Relaxed point defects in Sr2Al2O5 (Ima2)

Each is one defect in a periodic cell, named by the atoms that it adds and removes. Nearby atoms may have rearranged, and its site needn't be the most stable one. Unless it was free, the lattice is the bulk crystal's, which may come from another functional.

Hg in place of one Al atom (Al19HgO50Sr20, charge -1), loosely relaxed in r2SCAN:
90
Lattice="-7.4335 2.7735 8.1345 7.4335 2.7735 8.1345 -7.4335 8.3206 -2.7115" pbc="T T T"
O -2.655 3.488 -0.252
Hg -7.353 8.319 -0.008
Sr -5.69 5.324 0.109
O -0.218 1.67 1.169
O -7.222 6.694 1.568
O -3.789 7.347 1.728
O -4.927 4.921 2.583
O -1.915 5.446 2.636
Sr -1.691 2.983 2.654
Sr -9.1 8.281 2.742
Sr -1.637 8.352 2.719
Al -3.582 5.943 2.782
Sr -5.766 8.373 2.844
O 0.097 4.246 4.082
O -7.359 6.902 4.144
O -0.052 6.951 4.084
O -7.567 9.698 4.095
O -0.202 1.554 4.172
O -3.702 6.599 4.4
O -11.159 10.031 4.437
Sr -5.735 5.45 5.3
O -1.999 8.527 5.331
O -5.197 8.692 5.333
O 2.058 2.511 5.422
O -5.364 3.005 5.364
O -2.173 3.119 5.35
Sr -1.68 5.5 5.429
O -9.455 8.103 5.382
Al -7.544 8.304 5.442
Al -0.071 8.257 5.396
Sr -5.815 11.038 5.436
Al -3.735 2.369 5.518
Al -0.044 2.826 5.456
Sr 1.659 5.569 5.481
Al -3.642 7.944 5.524
Sr -1.672 11.018 5.454
Sr -9.13 11.103 5.458
Al 3.687 3.136 5.59
Al -11.106 8.673 5.57
O -7.521 4.167 6.732
O 0.266 9.482 6.692
O 0.019 4.095 6.786
O -7.282 6.94 6.788
O -0.128 6.858 6.791
O -7.488 9.648 6.766
O -3.663 7.268 7.127
O 3.723 3.777 7.219
O -11.176 9.344 7.18
O -2.589 10.417 7.819
O -12.193 11.861 7.766
O -5.3 5.285 7.96
Sr -5.725 2.828 8.138
O -2.127 5.204 8.092
Al -7.11 5.622 8.064
O 1.857 5.621 8.146
Sr -1.628 8.306 8.131
Sr -5.665 8.494 8.109
O -5.507 10.992 8.092
Al -0.067 5.474 8.164
Al -3.703 5.932 8.246
Sr -9.04 8.333 8.173
Al -11.019 10.727 8.232
Al -7.426 11.096 8.157
O -9.342 11.184 8.157
Al -3.844 11.491 8.218
Al 3.539 5.176 8.276
O -7.222 7.021 9.444
O -0.009 4.119 9.497
O -7.428 9.764 9.525
O -0.221 6.832 9.562
O -3.716 6.632 9.843
O 3.745 4.583 9.908
O -3.676 12.071 9.865
Al -7.365 8.394 10.83
O -5.32 8.631 10.809
Sr -1.772 5.364 10.89
Sr 1.587 5.537 10.861
Sr -5.772 5.602 10.92
Al -0.302 8.24 10.915
O -2.134 8.633 10.866
Sr -5.738 11.075 10.917
Al -3.732 7.944 10.995
O 0.054 4.183 12.249
O -0.182 6.937 12.21
O -7.319 12.502 12.207
O -3.727 7.255 12.599
O -2.153 5.212 13.549
O -5.167 10.634 13.451
Al -0.009 5.541 13.57
Sr -1.746 8.395 13.729

Hg in place of one Al atom (Al19HgO50Sr20, charge +1), loosely relaxed in r2SCAN:
90
Lattice="-7.4335 2.7735 8.1345 7.4335 2.7735 8.1345 -7.4335 8.3206 -2.7115" pbc="T T T"
O -2.103 3.095 -0.071
Sr -5.717 5.401 0.041
Hg -7.433 8.321 -0.001
O -0.195 1.498 1.299
O -7.259 6.888 1.475
O -3.807 7.334 1.709
O -2.119 5.317 2.618
Sr -1.716 2.93 2.729
O -5.35 5.225 2.662
Sr -1.675 8.327 2.705
Al -3.751 5.95 2.796
Sr -9.132 8.242 2.82
Sr -5.72 8.422 2.831
O 0.086 4.2 4.074
O -7.306 6.914 4.088
O -0.086 6.895 4.053
O -7.549 9.728 4.082
O -0.169 1.446 4.169
O -3.747 6.596 4.412
O -11.138 10.05 4.452
O -2.011 8.494 5.334
O -5.267 8.675 5.349
O 2.035 2.558 5.396
O -5.31 3.034 5.361
O -2.092 3.074 5.376
Sr -5.731 5.474 5.42
Sr -1.709 5.515 5.433
Sr 1.689 5.593 5.449
O -9.532 8.028 5.362
Al -0.011 8.234 5.358
Al -7.43 8.331 5.444
Sr -1.72 10.96 5.414
Al -3.695 2.363 5.532
Al 0.003 2.866 5.482
Al -3.678 7.944 5.529
Sr -5.768 11.075 5.463
Al 3.69 3.155 5.564
Al -11.157 8.686 5.555
O 0.199 9.599 6.728
O -7.547 4.148 6.784
O 0.089 4.171 6.8
O -0.099 6.916 6.782
O -7.298 6.97 6.757
O -7.51 9.676 6.76
O -3.72 7.247 7.117
O 3.729 3.786 7.194
O -11.153 9.286 7.195
O -2.587 10.415 7.8
O -12.265 11.781 7.777
Sr -5.709 2.874 8.115
O -2.14 5.239 8.076
O -5.407 5.331 8.052
Al -0.022 5.524 8.145
Al -7.382 5.63 8.068
O 2.092 5.791 8.083
Sr -9.08 8.287 8.147
Sr -5.689 8.444 8.136
O -5.514 10.951 8.11
O -9.353 11.233 8.117
Sr -1.68 2.821 8.165
Al -3.755 5.915 8.247
Sr -1.717 8.255 8.156
Al -11.014 10.712 8.215
Al -7.432 11.093 8.151
Al -3.852 11.472 8.226
Al 3.729 5.165 8.277
O 0.067 4.188 9.486
O -0.127 6.897 9.518
O -7.309 6.955 9.475
O -7.5 9.694 9.511
O -7.355 12.485 9.533
O -3.692 6.626 9.839
O 3.724 4.585 9.929
O -3.655 12.071 9.866
Al -7.399 8.348 10.834
O -5.292 8.618 10.795
O -2.037 8.582 10.833
Sr -1.732 5.414 10.875
Sr -5.724 5.608 10.868
Sr 1.641 5.576 10.872
Al -0.045 8.223 10.915
Sr -5.751 11.053 10.861
Al -3.677 7.951 10.974
O -0.141 6.91 12.238
O -7.323 12.476 12.215
O -3.708 7.284 12.59
O -2.158 5.2 13.521
O -5.334 10.781 13.488
Al -0.018 5.524 13.567
Sr -1.692 8.368 13.609

Hg in place of one Al atom (Al19HgO50Sr20, atomic moments summing to 0.9 μB), loosely relaxed in r2SCAN:
90
Lattice="-7.4335 2.7735 8.1345 7.4335 2.7735 8.1345 -7.4335 8.3206 -2.7115" pbc="T T T"
O -2.507 3.37 -0.185
Hg -7.41 8.317 -0.008
Sr -5.693 5.348 0.108
O -0.18 1.592 1.229
O -7.251 6.794 1.533
O -3.776 7.346 1.733
O -5.039 5.023 2.603
O -1.949 5.408 2.631
Sr -1.706 2.969 2.659
Sr -1.64 8.352 2.714
Al -3.608 5.946 2.793
Sr -9.129 8.285 2.777
Sr -5.743 8.387 2.832
O 0.097 4.213 4.073
O -7.349 6.893 4.098
O -0.059 6.928 4.073
O -7.564 9.708 4.079
O -0.193 1.512 4.162
O -3.699 6.595 4.414
O -11.135 10.027 4.437
O -2.144 3.096 5.346
Sr -5.727 5.456 5.317
O -1.996 8.523 5.346
O -5.219 8.679 5.324
O 2.049 2.524 5.399
O -5.355 3.014 5.372
Sr -1.679 5.507 5.427
O -9.468 8.074 5.37
Al -0.031 8.245 5.385
Al -7.513 8.309 5.437
Sr -5.809 11.045 5.444
Sr -1.705 11.003 5.425
Al -3.726 2.368 5.523
Al -0.03 2.841 5.461
Sr 1.662 5.575 5.464
Al -3.649 7.947 5.528
Al 3.686 3.143 5.585
Al -11.116 8.673 5.566
O 0.246 9.524 6.723
O 0.041 4.124 6.787
O -7.522 4.171 6.777
O -7.268 6.94 6.762
O -0.114 6.892 6.786
O -7.503 9.66 6.755
O -3.688 7.278 7.133
O 3.697 3.777 7.216
O -11.159 9.314 7.188
O -2.563 10.45 7.819
O -12.248 11.798 7.795
O -5.314 5.279 7.987
Sr -5.692 2.822 8.135
O -2.115 5.239 8.083
Al -7.143 5.612 8.059
O 1.894 5.675 8.126
Sr -1.675 8.286 8.126
Sr -5.685 8.478 8.106
O -5.506 10.96 8.085
O -9.349 11.215 8.136
Sr -1.691 2.806 8.171
Al -0.054 5.496 8.157
Al -3.711 5.933 8.245
Sr -9.047 8.314 8.157
Al -11.011 10.713 8.232
Al -7.428 11.096 8.154
Al -3.854 11.49 8.219
Al 3.562 5.174 8.28
O -7.246 6.965 9.435
O 0.018 4.151 9.5
O -7.455 9.732 9.51
O -7.363 12.495 9.541
O -0.198 6.891 9.556
O 3.719 4.592 9.92
O -3.708 6.612 9.85
O -3.678 12.075 9.863
Al -7.379 8.375 10.832
O -5.325 8.604 10.802
O -2.121 8.63 10.835
Sr -1.752 5.382 10.894
Sr -5.743 5.602 10.91
Sr 1.601 5.56 10.866
Al -0.272 8.242 10.919
Sr -5.745 11.06 10.887
Al -3.721 7.936 10.988
O -0.181 6.933 12.23
O -7.312 12.492 12.228
O -3.72 7.267 12.601
O -5.237 10.701 13.474
O -2.148 5.219 13.554
Al -0.002 5.535 13.577
Sr -1.736 8.383 13.716
